Relaxed point defects in TiHf2O6 (Pbcn)

Each is one defect in a periodic cell, named by the atoms that it adds and removes. Nearby atoms may have rearranged, and its site needn't be the most stable one. Unless it was free, the lattice is the bulk crystal's, which may come from another functional.

Hf in place of one O atom (Hf33O95Ti16, charge +5, atomic moments summing to 0.6 μB), loosely relaxed in r2SCAN:
144
Lattice="0 -11.1933 0 0 -5.5966 10.1924 -14.4359 0 0" pbc="T T T"
O -10.634 -0.567 0.196
O -10.967 -8.966 0.3
O -6.124 -8.957 0.289
O -10.736 -6.17 0.3
O -10.988 -3.373 0.257
O -1.037 -6.185 0.382
O -6.181 -3.424 0.351
O -1.054 -0.613 0.361
O -1.295 -3.402 0.522
O -5.904 -0.698 0.538
O -1.228 -9.081 0.599
O -5.973 -6.265 0.589
Hf -9.443 -10.121 1.002
Ti -14.425 -10.415 1.115
Hf -12.043 -1.694 1.09
Hf -12.027 -7.362 1.243
Ti -14.399 -4.546 1.175
Hf -9.586 -4.525 1.166
Hf -4.951 -10.187 1.336
Ti -7.235 -7.469 1.304
Ti -7.204 -1.895 1.265
Hf -2.407 -7.318 1.358
Hf -4.893 -4.563 1.403
Hf -2.476 -1.713 1.368
O -8.397 -11.84 1.972
O -8.492 -6.251 1.998
O -13.169 -3.407 2
O -13.421 -11.811 2.216
O -8.227 -9.027 2.194
O -3.566 -8.928 2.195
O -13.37 -6.137 2.209
O -8.299 -3.369 2.231
O -13.128 -9.159 2.266
O -3.723 -6.134 2.303
O -3.544 -3.288 2.288
O -3.611 -11.591 2.517
O -10.561 -10.724 2.613
O -10.698 -5.038 2.82
O -10.931 -2.214 2.756
O -10.863 -7.914 2.872
O -6.171 -7.841 2.895
O -1.061 -4.849 2.881
O -6.156 -2.257 2.871
O -1.011 -10.506 3.034
O -5.93 -10.579 3.122
O -1.238 -7.598 3.067
O -5.968 -4.981 3.113
O -1.329 -2.132 3.055
Hf -9.495 -12.267 3.64
Hf -9.522 -6.602 3.749
Hf -11.977 -3.743 3.675
Ti -0.053 -12.273 3.785
Hf -2.807 -9.731 3.836
Hf -11.58 -9.596 3.76
Ti -7.217 -9.364 3.826
Hf -0.011 -8.874 3.81
Ti -14.413 -6.002 3.827
Ti -7.214 -3.753 3.819
Hf -4.888 -6.67 3.92
Hf -4.967 -12.316 4.03
Hf -2.462 -3.802 3.967
O -8.517 -10.555 4.548
O -13.135 -13.242 4.582
O -13.144 -7.636 4.581
O -8.471 -4.949 4.565
O -8.246 -7.814 4.737
O -8.273 -13.419 4.758
O -3.521 -7.973 4.751
O -3.721 -5.095 4.837
O -13.35 -4.833 4.772
O -3.501 -13.45 4.885
O -3.839 -10.794 5.038
O -10.887 -11.54 5.131
O -1.252 -9.161 5.419
O -6.184 -9.01 5.447
O -10.718 -6.1 5.354
O -1.035 -6.145 5.443
O -6.117 -3.34 5.403
O -10.897 -3.247 5.359
O -0.943 -11.791 5.462
O -10.848 -8.881 5.451
O -1.271 -3.418 5.638
O -6.048 -11.826 5.684
O -5.936 -6.254 5.65
Hf -12.002 -12.884 6.28
Hf -9.511 -10.171 6.326
Ti -7.205 -7.459 6.346
Hf -12.03 -7.298 6.291
Hf -9.573 -4.531 6.266
Ti -7.25 -13.078 6.376
Hf -2.403 -7.374 6.383
Hf -2.383 -12.903 6.541
Ti -0.041 -4.551 6.478
Hf -4.841 -4.528 6.463
Ti -0.086 -10.37 6.613
Hf -4.973 -10.135 6.616
O -13.205 -9.087 7.035
O -13.159 -14.587 7.131
O -8.551 -11.889 7.102
O -8.47 -6.254 7.051
O -8.26 -14.598 7.296
O -13.399 -11.77 7.299
O -3.471 -8.969 7.341
O -13.39 -6.165 7.289
O -3.693 -6.178 7.342
O -3.446 -14.568 7.385
O -3.785 -11.775 7.449
O -8.312 -8.949 7.351
O -10.943 -13.46 7.937
O -10.752 -10.722 7.865
O -10.983 -7.863 7.936
O -10.694 -5.068 7.896
O -6.17 -13.451 7.975
O -1.167 -10.675 8.027
O -6.114 -7.919 7.956
O -1.259 -7.786 8.079
O -1.009 -4.987 8.058
O -1.245 -13.362 8.213
O -5.904 -4.981 8.173
O -6.025 -10.632 8.267
Hf -12.021 -15.058 8.802
Hf -12.059 -9.473 8.771
Hf -9.523 -6.718 8.759
Ti -0.003 -6.631 8.822
Ti -7.178 -14.952 8.873
Hf -9.571 -12.289 8.875
Ti -0.002 -12.236 9.034
Ti -7.246 -9.363 8.962
Hf -4.876 -6.668 8.954
Hf -2.382 -15.068 9.07
Hf -4.907 -12.308 9.072
Hf -2.455 -9.442 9.056
O -8.386 -16.243 9.554
O -8.52 -10.595 9.649
O -13.192 -7.767 9.619
O -13.173 -13.379 9.761
O -13.436 -10.581 9.786
O -13.306 -16.263 9.875
O -8.344 -13.545 9.9
O -3.452 -13.454 9.905
O -8.281 -7.875 9.869
O -3.518 -7.855 9.906
O -3.692 -16.313 9.985
O -3.754 -10.667 9.958

Ti in place of one O atom (Hf32O95Ti17, charge +2, atomic moments summing to 1.8 μB), loosely relaxed in r2SCAN:
144
Lattice="0 -11.1933 0 0 -5.5966 10.1924 -14.4359 0 0" pbc="T T T"
O -10.655 -0.58 0.237
O -10.985 -8.985 0.308
O -6.147 -8.971 0.31
O -10.731 -6.183 0.316
O -10.979 -3.379 0.273
O -1.054 -6.175 0.35
O -6.18 -3.414 0.354
O -1.056 -0.584 0.359
O -1.281 -3.425 0.53
O -5.928 -0.691 0.522
O -1.249 -9.061 0.579
O -5.967 -6.264 0.565
Hf -9.496 -10.141 1.064
Hf -12.061 -1.725 1.137
Ti -14.415 -10.322 1.187
Hf -12.071 -7.378 1.223
Hf -9.601 -4.539 1.186
Hf -4.925 -10.195 1.33
Ti -7.23 -7.461 1.291
Ti -14.428 -4.604 1.252
Ti -7.21 -1.884 1.268
Hf -2.363 -7.326 1.374
Hf -4.86 -4.55 1.376
Hf -2.414 -1.735 1.362
O -8.431 -11.849 1.985
O -8.494 -6.255 2.007
O -13.172 -3.428 2.013
O -13.403 -11.796 2.195
O -13.199 -9.116 2.246
O -8.251 -9.014 2.196
O -3.583 -8.919 2.188
O -13.379 -6.173 2.183
O -8.294 -3.376 2.22
O -3.737 -6.144 2.27
O -3.523 -3.313 2.277
O -3.668 -11.657 2.391
O -10.613 -10.712 2.688
O -10.705 -5.043 2.843
O -10.942 -2.243 2.793
O -10.906 -7.896 2.87
O -6.185 -7.811 2.903
O -1.072 -4.94 2.878
O -6.167 -2.228 2.887
O -1.025 -10.497 3.017
O -5.947 -10.559 3.097
O -1.286 -7.762 3.077
O -5.969 -4.949 3.083
O -1.319 -2.103 3.065
Hf -9.533 -12.273 3.667
Hf -9.546 -6.623 3.744
Hf -12.053 -3.81 3.715
Ti -0.001 -12.176 3.82
Hf -11.705 -9.555 3.792
Hf -2.705 -9.544 3.85
Ti -7.218 -9.356 3.823
Ti -0.008 -6.336 3.823
Ti -7.22 -3.744 3.821
Ti -14.404 -9.037 3.926
Hf -4.895 -6.617 3.905
Hf -2.381 -3.799 3.933
Hf -4.903 -12.284 3.974
O -13.127 -13.271 4.574
O -8.494 -10.558 4.552
O -13.121 -7.746 4.591
O -8.474 -4.951 4.559
O -8.254 -7.811 4.744
O -8.278 -13.419 4.759
O -3.544 -7.878 4.777
O -3.736 -5.034 4.801
O -13.37 -4.932 4.773
O -3.482 -13.422 4.863
O -3.818 -10.705 4.936
O -10.822 -11.607 5.216
O -1.289 -9.094 5.442
O -10.703 -6.133 5.375
O -6.141 -3.368 5.423
O -10.916 -3.3 5.369
O -0.958 -11.823 5.473
O -6.187 -9.011 5.452
O -10.847 -8.907 5.457
O -1.054 -6.171 5.475
O -5.949 -6.245 5.642
O -1.266 -3.43 5.643
O -6.009 -11.845 5.657
Hf -12.032 -12.914 6.279
Hf -9.508 -10.182 6.319
Hf -12.053 -7.316 6.305
Hf -9.575 -4.542 6.268
Ti -7.226 -13.076 6.373
Ti -14.418 -10.326 6.444
Ti -7.205 -7.455 6.355
Hf -2.377 -7.379 6.419
Ti -0.013 -4.608 6.399
Hf -2.35 -12.903 6.52
Hf -4.828 -4.529 6.459
Hf -4.937 -10.149 6.571
O -13.162 -14.605 7.109
O -8.524 -11.888 7.111
O -13.157 -9.047 7.069
O -8.473 -6.258 7.075
O -8.257 -14.602 7.293
O -13.341 -11.756 7.316
O -8.29 -8.967 7.338
O -3.47 -8.977 7.342
O -13.371 -6.163 7.316
O -3.712 -6.176 7.327
O -3.453 -14.56 7.377
O -3.785 -11.777 7.4
O -10.942 -13.444 7.94
O -10.708 -10.672 7.912
O -10.688 -5.044 7.918
O -6.169 -13.434 7.985
O -1.142 -10.674 7.979
O -6.13 -7.877 7.968
O -10.974 -7.84 7.95
O -1.017 -4.992 8.029
O -1.257 -7.768 8.127
O -1.237 -13.361 8.204
O -6.007 -10.604 8.239
O -5.923 -4.965 8.17
Hf -12.06 -15.042 8.798
Hf -12.079 -9.464 8.793
Hf -9.546 -6.69 8.783
Ti -7.191 -14.95 8.885
Hf -9.581 -12.266 8.868
Ti -0.005 -6.577 8.877
Hf -2.356 -15.052 9.044
Ti -0.008 -12.155 8.962
Hf -2.378 -9.466 9.024
Ti -7.237 -9.358 8.953
Hf -4.853 -6.666 8.967
Hf -4.874 -12.291 9.056
O -8.424 -16.203 9.595
O -13.184 -7.747 9.641
O -13.178 -13.355 9.714
O -8.509 -10.572 9.667
O -13.427 -10.572 9.818
O -3.716 -16.272 9.929
O -13.338 -16.222 9.866
O -8.321 -13.487 9.88
O -3.445 -13.434 9.903
O -3.753 -10.647 9.917
O -8.273 -7.846 9.858
O -3.5 -7.85 9.896

Ti in place of one O atom (Hf32O95Ti17, charge +4), loosely relaxed in r2SCAN:
144
Lattice="0 -11.1933 0 0 -5.5966 10.1924 -14.4359 0 0" pbc="T T T"
O -10.643 -0.572 0.209
O -10.983 -8.973 0.314
O -6.129 -8.955 0.297
O -10.74 -6.179 0.312
O -10.973 -3.374 0.264
O -1.043 -6.173 0.359
O -6.175 -3.412 0.356
O -1.046 -0.6 0.363
O -1.282 -3.414 0.528
O -5.9 -0.692 0.542
O -1.234 -9.069 0.586
O -5.976 -6.257 0.588
Hf -9.475 -10.13 1.038
Ti -14.419 -10.381 1.141
Hf -12.038 -1.702 1.121
Ti -14.395 -4.568 1.184
Hf -9.596 -4.542 1.191
Hf -4.932 -10.177 1.336
Ti -7.239 -7.465 1.299
Hf -12.035 -7.376 1.258
Ti -7.198 -1.888 1.27
Hf -2.373 -7.332 1.364
Hf -4.874 -4.556 1.391
Hf -2.441 -1.717 1.373
O -8.414 -11.843 1.979
O -8.508 -6.267 2.011
O -13.165 -3.424 2.005
O -13.396 -11.793 2.199
O -8.244 -9.017 2.199
O -3.558 -8.918 2.204
O -13.387 -6.155 2.2
O -8.29 -3.378 2.22
O -13.201 -9.147 2.297
O -3.715 -6.141 2.28
O -3.536 -3.286 2.282
O -3.612 -11.594 2.48
O -10.604 -10.738 2.638
O -10.721 -5.065 2.833
O -10.924 -2.247 2.775
O -10.924 -7.946 2.905
O -6.175 -7.828 2.901
O -1.075 -4.904 2.89
O -6.162 -2.241 2.888
O -1 -10.47 3.014
O -5.938 -10.568 3.106
O -1.213 -7.708 3.089
O -5.96 -4.971 3.101
O -1.318 -2.092 3.064
Hf -9.501 -12.27 3.648
Hf -9.557 -6.652 3.75
Hf -12.006 -3.773 3.695
Ti -0.011 -12.18 3.825
Hf -11.684 -9.672 3.823
Hf -2.735 -9.667 3.844
Ti -7.216 -9.357 3.826
Ti -14.42 -8.944 3.806
Ti -0.014 -6.105 3.818
Ti -7.219 -3.765 3.822
Hf -4.873 -6.652 3.907
Hf -4.94 -12.285 4.004
Hf -2.431 -3.76 3.958
O -8.505 -10.563 4.547
O -13.135 -13.266 4.574
O -13.217 -7.763 4.575
O -8.481 -4.966 4.55
O -8.284 -13.431 4.76
O -3.499 -7.931 4.755
O -8.258 -7.825 4.752
O -3.721 -5.056 4.812
O -13.356 -4.92 4.763
O -3.501 -13.43 4.888
O -3.83 -10.744 5.003
O -10.885 -11.542 5.14
O -1.197 -9.132 5.374
O -6.185 -9.011 5.447
O -10.728 -6.127 5.367
O -6.14 -3.365 5.421
O -10.91 -3.272 5.366
O -0.987 -11.808 5.46
O -10.868 -8.902 5.453
O -1.046 -6.152 5.451
O -5.929 -6.258 5.641
O -1.264 -3.422 5.648
O -6.032 -11.835 5.672
Hf -12.023 -12.892 6.267
Hf -9.498 -10.16 6.32
Hf -12.062 -7.326 6.284
Hf -9.568 -4.539 6.257
Ti -7.243 -13.079 6.373
Ti -7.196 -7.455 6.351
Hf -2.389 -7.376 6.399
Hf -2.375 -12.883 6.547
Ti -0.024 -10.339 6.507
Ti -0.041 -4.573 6.46
Hf -4.833 -4.53 6.456
Hf -4.961 -10.136 6.608
O -13.163 -14.598 7.116
O -8.549 -11.884 7.096
O -13.186 -9.066 7.062
O -8.465 -6.251 7.058
O -8.264 -14.6 7.295
O -13.378 -11.763 7.287
O -3.449 -8.978 7.329
O -13.387 -6.171 7.294
O -3.694 -6.179 7.334
O -3.451 -14.563 7.386
O -3.8 -11.773 7.436
O -8.302 -8.948 7.353
O -10.956 -13.432 7.939
O -10.727 -10.684 7.883
O -10.989 -7.835 7.929
O -10.683 -5.041 7.908
O -6.178 -13.438 7.982
O -1.162 -10.682 7.962
O -6.104 -7.908 7.954
O -1.015 -4.991 8.046
O -1.245 -7.785 8.094
O -1.239 -13.364 8.212
O -5.909 -4.975 8.171
O -6.026 -10.62 8.263
Hf -12.029 -15.035 8.797
Hf -12.055 -9.455 8.783
Hf -9.53 -6.694 8.767
Ti 0.001 -6.614 8.844
Ti -7.185 -14.951 8.876
Hf -9.576 -12.269 8.868
Ti -0.001 -12.201 8.992
Hf -2.41 -9.463 9.038
Ti -7.245 -9.355 8.968
Hf -4.861 -6.667 8.967
Hf -2.374 -15.056 9.059
Hf -4.905 -12.301 9.075
O -8.407 -16.216 9.579
O -13.18 -7.746 9.637
O -8.522 -10.577 9.666
O -13.177 -13.354 9.751
O -13.435 -10.562 9.785
O -13.325 -16.224 9.864
O -8.333 -13.507 9.889
O -3.446 -13.44 9.914
O -3.756 -10.652 9.934
O -3.493 -7.852 9.892
O -8.261 -7.841 9.856
O -3.697 -16.293 9.965

Ti in place of one O atom (Hf32O95Ti17, charge +6), loosely relaxed in r2SCAN:
144
Lattice="0 -11.1933 0 0 -5.5966 10.1924 -14.4359 0 0" pbc="T T T"
O -10.823 -5.939 0.019
O -10.819 -0.38 0.124
O -6.192 -8.922 0.328
O -10.898 -8.839 0.349
O -0.999 -6.225 0.331
O -10.79 -3.213 0.309
O -1.108 -0.556 0.322
O -6.138 -3.327 0.354
O -1.322 -3.443 0.483
O -1.329 -9.034 0.558
O -6.004 -6.207 0.593
O -6.011 -0.595 0.598
Hf -12.026 -7.182 1.108
Hf -11.975 -1.704 1.146
Hf -9.57 -10.141 1.22
Ti -7.229 -7.464 1.231
Hf -9.474 -4.568 1.161
Ti -0.063 -4.618 1.212
Ti -0.108 -10.198 1.27
Hf -2.438 -7.27 1.341
Ti -7.259 -1.826 1.301
Hf -4.915 -10.112 1.376
Hf -2.394 -1.733 1.393
Hf -4.902 -4.495 1.463
O -13.251 -8.957 1.875
O -8.505 -6.254 1.929
O -13.187 -3.411 1.862
O -8.597 -11.878 2.023
O -13.374 -11.766 2.093
O -3.546 -8.882 2.242
O -8.266 -3.375 2.206
O -3.719 -11.696 2.284
O -8.349 -8.923 2.264
O -3.758 -6.105 2.315
O -13.294 -6.046 2.257
O -3.482 -3.315 2.321
O -10.697 -5.157 2.695
O -10.806 -10.682 2.803
O -10.992 -7.822 2.803
O -1.047 -4.963 2.849
O -11.018 -2.306 2.83
O -6.257 -7.813 2.945
O -6.162 -2.227 2.906
O -1.007 -10.593 2.951
O -1.293 -7.703 3.038
O -5.961 -10.556 3.108
O -5.971 -4.947 3.127
O -1.255 -2.09 3.106
Hf -12.168 -9.331 3.5
Hf -12.15 -4.049 3.507
Ti -14.266 -12.19 3.599
Hf -9.664 -12.303 3.743
Hf -9.483 -6.746 3.67
Ti -7.212 -9.376 3.815
Hf -2.432 -9.404 3.844
Ti -0.015 -6.544 3.792
Ti -7.24 -3.72 3.823
Hf -4.835 -12.261 3.914
Hf -4.916 -6.633 3.904
Hf -2.359 -3.866 3.964
O -13.231 -13.434 4.494
O -8.525 -10.648 4.486
O -8.441 -5.063 4.485
O -13.202 -7.756 4.579
O -13.339 -10.655 4.664
O -8.367 -13.486 4.767
O -3.673 -10.652 4.847
O -3.549 -7.835 4.806
O -13.401 -5.041 4.791
O -3.437 -13.414 4.852
O -8.476 -8.059 4.927
O -3.73 -5.053 4.891
O -10.975 -3.574 5.215
O -10.633 -6.264 5.295
O -10.943 -11.886 5.425
O -11.127 -9.177 5.388
O -1.123 -6.165 5.39
O -6.197 -3.368 5.439
O -6.22 -9.018 5.46
O -1.343 -8.995 5.549
O -5.952 -11.853 5.615
O -5.989 -6.253 5.638
O -1.242 -3.398 5.674
Ti -12.232 -10.716 6.174
Hf -9.331 -9.957 6.182
Hf -9.502 -4.61 6.19
Hf -12.151 -13.549 6.258
Ti -7.219 -13.04 6.34
Hf -12.012 -7.29 6.257
Ti -7.199 -7.475 6.414
Hf -2.541 -7.233 6.422
Ti -0.096 -4.759 6.364
Hf -4.867 -10.169 6.467
Hf -4.971 -4.589 6.483
Hf -2.534 -13.109 6.641
O -8.51 -11.751 7.009
Ti -0.428 -9.338 7.029
O -13.252 -11.92 7.128
O -8.45 -6.222 7.1
O -13.017 -9.158 7.153
O -13.204 -14.878 7.272
O -8.321 -14.546 7.287
O -13.458 -6.331 7.276
O -3.528 -14.594 7.413
O -3.78 -11.764 7.433
O -8.27 -8.892 7.422
O -3.503 -8.939 7.356
O -3.831 -6.141 7.432
O -10.77 -10.576 7.673
O -10.71 -5.107 7.797
O -10.941 -13.552 7.907
O -10.916 -7.868 7.893
O -6.206 -13.398 7.952
O -1.19 -10.671 7.976
O -1.171 -7.952 8.003
O -6.151 -7.821 7.977
O -1.167 -5.177 7.954
O -1.236 -13.405 8.198
O -5.945 -10.54 8.207
O -6.024 -4.949 8.212
Hf -9.571 -12.247 8.688
Hf -9.546 -6.655 8.784
Ti -7.298 -14.918 8.894
Hf -11.913 -15.17 8.957
Ti -14.408 -12.218 8.95
Hf -11.898 -9.475 9.005
Ti -7.173 -9.345 8.977
Ti -14.337 -6.482 8.981
Hf -2.378 -15.147 9.084
Hf -4.952 -12.28 9.076
Hf -2.58 -9.49 9.097
Hf -4.958 -6.634 9.085
O -13.126 -13.337 9.639
O -8.492 -10.547 9.589
O -13.109 -7.764 9.628
O -8.521 -16.112 9.671
O -13.432 -10.597 9.721
O -13.443 -16.219 9.812
O -8.308 -13.356 9.801
O -3.789 -16.249 9.948
O -3.497 -13.454 9.88
O -8.244 -7.773 9.874
O -3.514 -7.839 9.911
O -3.779 -10.714 10.025

Ti in place of one O atom (Hf32O95Ti17, charge +3, atomic moments summing to 0.9 μB), loosely relaxed in r2SCAN:
144
Lattice="0 -11.1933 0 0 -5.5966 10.1924 -14.4359 0 0" pbc="T T T"
O -10.653 -0.576 0.228
O -10.984 -8.979 0.31
O -6.143 -8.966 0.305
O -10.734 -6.181 0.315
O -1.056 -6.178 0.35
O -10.977 -3.378 0.271
O -6.177 -3.414 0.356
O -1.054 -0.594 0.361
O -1.284 -3.419 0.529
O -5.918 -0.693 0.53
O -1.24 -9.066 0.579
O -5.973 -6.262 0.574
Ti -14.427 -10.374 1.149
Hf -9.49 -10.137 1.057
Hf -12.051 -1.719 1.133
Hf -12.043 -7.374 1.247
Ti -14.424 -4.591 1.241
Hf -9.599 -4.54 1.19
Hf -4.934 -10.191 1.332
Ti -7.233 -7.464 1.296
Ti -7.208 -1.887 1.271
Hf -2.382 -7.329 1.363
Hf -4.872 -4.556 1.389
Hf -2.431 -1.733 1.374
O -8.427 -11.848 1.986
O -8.501 -6.26 2.008
O -13.167 -3.427 2.007
O -13.408 -11.795 2.191
O -8.249 -9.015 2.2
O -3.584 -8.92 2.193
O -13.383 -6.176 2.181
O -8.291 -3.378 2.22
O -13.206 -9.136 2.283
O -3.734 -6.145 2.275
O -3.525 -3.307 2.279
O -3.642 -11.628 2.432
O -10.613 -10.718 2.672
O -10.717 -5.057 2.837
O -10.936 -2.244 2.789
O -10.91 -7.93 2.894
O -6.181 -7.82 2.902
O -1.064 -4.917 2.877
O -6.162 -2.237 2.885
O -1.019 -10.478 3.005
O -5.947 -10.566 3.102
O -1.303 -7.737 3.081
O -5.965 -4.964 3.098
O -1.316 -2.092 3.069
Hf -9.523 -12.272 3.662
Hf -9.548 -6.634 3.746
Hf -12.042 -3.801 3.71
Ti -0.012 -12.167 3.824
Hf -11.692 -9.61 3.837
Hf -2.719 -9.607 3.833
Ti -7.217 -9.358 3.825
Ti -14.411 -8.946 3.816
Ti -0.002 -6.286 3.823
Ti -7.218 -3.752 3.821
Hf -4.882 -6.642 3.911
Hf -2.388 -3.799 3.939
Hf -4.916 -12.289 3.988
O -13.134 -13.257 4.572
O -8.501 -10.559 4.554
O -13.129 -7.75 4.588
O -8.476 -4.956 4.555
O -8.254 -7.815 4.749
O -8.281 -13.424 4.761
O -3.515 -7.912 4.771
O -3.722 -5.054 4.808
O -13.367 -4.914 4.774
O -3.49 -13.435 4.869
O -3.818 -10.726 4.964
O -10.861 -11.559 5.178
O -1.189 -9.118 5.39
O -6.183 -9.009 5.449
O -10.709 -6.124 5.371
O -6.141 -3.364 5.421
O -10.915 -3.279 5.367
O -0.978 -11.806 5.467
O -10.84 -8.896 5.471
O -1.048 -6.167 5.47
O -5.937 -6.251 5.644
O -1.266 -3.425 5.645
O -6.017 -11.841 5.664
Hf -12.028 -12.9 6.269
Hf -9.496 -10.172 6.331
Hf -12.048 -7.313 6.295
Hf -9.572 -4.536 6.26
Ti -7.231 -13.078 6.373
Ti -7.202 -7.453 6.355
Hf -2.383 -7.369 6.41
Ti -0.015 -4.592 6.408
Hf -2.365 -12.902 6.524
Ti -0.014 -10.333 6.503
Hf -4.829 -4.528 6.454
Hf -4.942 -10.143 6.582
O -13.162 -14.596 7.113
O -8.534 -11.887 7.106
O -13.178 -9.059 7.065
O -8.469 -6.252 7.069
O -8.262 -14.598 7.295
O -13.367 -11.753 7.29
O -8.292 -8.954 7.347
O -3.451 -8.981 7.33
O -13.373 -6.166 7.307
O -3.7 -6.175 7.332
O -3.452 -14.563 7.379
O -3.788 -11.776 7.415
O -10.951 -13.433 7.941
O -10.72 -10.676 7.902
O -10.983 -7.837 7.946
O -10.685 -5.041 7.912
O -6.173 -13.436 7.983
O -1.151 -10.669 7.965
O -6.117 -7.888 7.963
O -1.012 -4.993 8.034
O -1.247 -7.781 8.105
O -1.238 -13.355 8.205
O -6.012 -10.607 8.246
O -5.917 -4.967 8.168
Hf -12.041 -15.035 8.793
Hf -12.07 -9.459 8.796
Hf -9.542 -6.691 8.779
Ti -0.002 -6.595 8.844
Ti -7.192 -14.95 8.882
Hf -9.576 -12.265 8.869
Hf -2.361 -15.057 9.046
Ti -0.001 -12.184 8.996
Hf -2.402 -9.458 9.038
Ti -7.236 -9.355 8.962
Hf -4.859 -6.661 8.968
Hf -4.889 -12.293 9.061
O -8.419 -16.208 9.59
O -13.184 -7.741 9.639
O -13.176 -13.355 9.739
O -8.514 -10.573 9.667
O -13.44 -10.569 9.8
O -3.709 -16.28 9.944
O -13.335 -16.215 9.866
O -8.326 -13.494 9.883
O -3.451 -13.441 9.901
O -3.755 -10.649 9.928
O -8.269 -7.844 9.859
O -3.496 -7.849 9.892

Ti in place of one O atom (Hf32O95Ti17, charge +1, atomic moments summing to 2.7 μB), loosely relaxed in r2SCAN:
144
Lattice="0 -11.1933 0 0 -5.5966 10.1924 -14.4359 0 0" pbc="T T T"
O -10.973 -8.983 0.3
O -6.151 -8.977 0.315
O -10.721 -6.182 0.319
O -10.982 -3.379 0.273
O -10.652 -0.584 0.25
O -1.086 -0.596 0.318
O -1.054 -6.171 0.353
O -6.181 -3.414 0.355
O -1.281 -3.432 0.534
O -5.938 -0.691 0.517
O -1.281 -9.044 0.573
O -5.966 -6.266 0.561
Hf -9.503 -10.14 1.069
Hf -12.078 -1.722 1.132
Ti -0.011 -10.318 1.248
Hf -12.083 -7.389 1.22
Hf -9.605 -4.538 1.177
Hf -4.918 -10.198 1.336
Ti -7.229 -7.46 1.291
Ti -14.431 -4.614 1.26
Ti -7.213 -1.882 1.268
Hf -2.363 -7.336 1.353
Hf -4.851 -4.551 1.367
Hf -2.4 -1.732 1.358
O -8.434 -11.851 1.989
O -8.484 -6.247 2.008
O -13.175 -3.425 2.016
O -13.403 -11.797 2.206
O -13.136 -9.051 2.235
O -8.248 -9.015 2.194
O -3.592 -8.92 2.201
O -13.369 -6.163 2.188
O -8.294 -3.378 2.218
O -3.74 -6.148 2.264
O -3.521 -3.326 2.274
O -3.701 -11.689 2.364
O -10.605 -10.696 2.708
O -10.695 -5.027 2.847
O -10.949 -2.233 2.792
O -10.882 -7.866 2.868
O -6.187 -7.806 2.906
O -1.072 -4.955 2.879
O -6.171 -2.223 2.889
O -1.097 -10.544 3.049
O -5.952 -10.557 3.099
O -1.29 -7.767 3.064
O -5.968 -4.942 3.078
O -1.319 -2.119 3.064
Hf -9.543 -12.271 3.674
Hf -9.536 -6.604 3.749
Hf -12.056 -3.807 3.716
Ti -14.434 -12.183 3.825
Hf -11.699 -9.509 3.784
Ti -7.218 -9.352 3.824
Ti -14.41 -9.082 3.84
Ti 0.001 -6.365 3.826
Ti -7.219 -3.739 3.82
Hf -2.702 -9.51 3.875
Hf -4.893 -6.61 3.903
Hf -2.373 -3.802 3.925
Hf -4.896 -12.285 3.97
O -13.127 -13.282 4.58
O -8.489 -10.555 4.554
O -13.129 -7.769 4.602
O -8.472 -4.938 4.572
O -8.25 -7.802 4.743
O -8.274 -13.411 4.757
O -3.553 -7.853 4.793
O -3.742 -5.025 4.797
O -13.361 -4.945 4.771
O -3.481 -13.421 4.859
O -3.821 -10.701 4.926
O -10.798 -11.632 5.245
O -1.287 -9.045 5.439
O -10.701 -6.133 5.38
O -6.141 -3.368 5.425
O -10.917 -3.305 5.369
O -0.954 -11.832 5.483
O -6.187 -9.01 5.455
O -10.834 -8.905 5.459
O -1.057 -6.163 5.464
O -5.955 -6.24 5.64
O -1.264 -3.431 5.637
O -6.007 -11.846 5.658
Hf -12.041 -12.914 6.29
Hf -9.511 -10.188 6.321
Hf -12.065 -7.32 6.307
Hf -9.588 -4.538 6.282
Ti -7.225 -13.076 6.374
Ti -14.408 -10.322 6.4
Ti -7.205 -7.452 6.358
Hf -2.352 -7.382 6.43
Ti -0.009 -4.615 6.391
Hf -2.347 -12.913 6.519
Hf -4.824 -4.53 6.464
Hf -4.93 -10.147 6.566
O -13.164 -14.609 7.108
O -8.515 -11.888 7.118
O -13.142 -9.046 7.065
O -8.476 -6.259 7.081
O -8.256 -14.603 7.293
O -13.323 -11.756 7.345
O -8.285 -8.97 7.334
O -3.469 -8.98 7.342
O -13.374 -6.161 7.304
O -3.718 -6.177 7.326
O -3.451 -14.562 7.377
O -3.785 -11.779 7.391
O -10.937 -13.449 7.936
O -10.699 -10.67 7.921
O -10.693 -5.047 7.928
O -6.168 -13.433 7.987
O -1.128 -10.678 7.985
O -6.134 -7.869 7.97
O -10.973 -7.841 7.954
O -1.03 -4.998 8.004
O -1.256 -7.77 8.135
O -1.241 -13.367 8.202
O -6.003 -10.597 8.234
O -5.928 -4.964 8.17
Hf -12.089 -15.059 8.817
Hf -12.093 -9.47 8.788
Hf -9.557 -6.688 8.788
Ti -7.191 -14.951 8.889
Hf -9.59 -12.274 8.869
Ti -0.008 -12.146 8.944
Ti -14.434 -6.555 8.902
Hf -2.357 -9.464 9.015
Ti -7.237 -9.356 8.952
Hf -4.844 -6.668 8.97
Hf -2.339 -15.063 9.054
Hf -4.872 -12.286 9.05
O -8.427 -16.199 9.599
O -13.185 -7.765 9.637
O -13.175 -13.356 9.708
O -8.503 -10.571 9.664
O -13.339 -16.251 9.84
O -13.419 -10.581 9.833
O -3.731 -16.267 9.921
O -8.313 -13.479 9.878
O -3.46 -13.437 9.893
O -3.747 -10.647 9.908
O -3.503 -7.857 9.899
O -8.276 -7.846 9.857
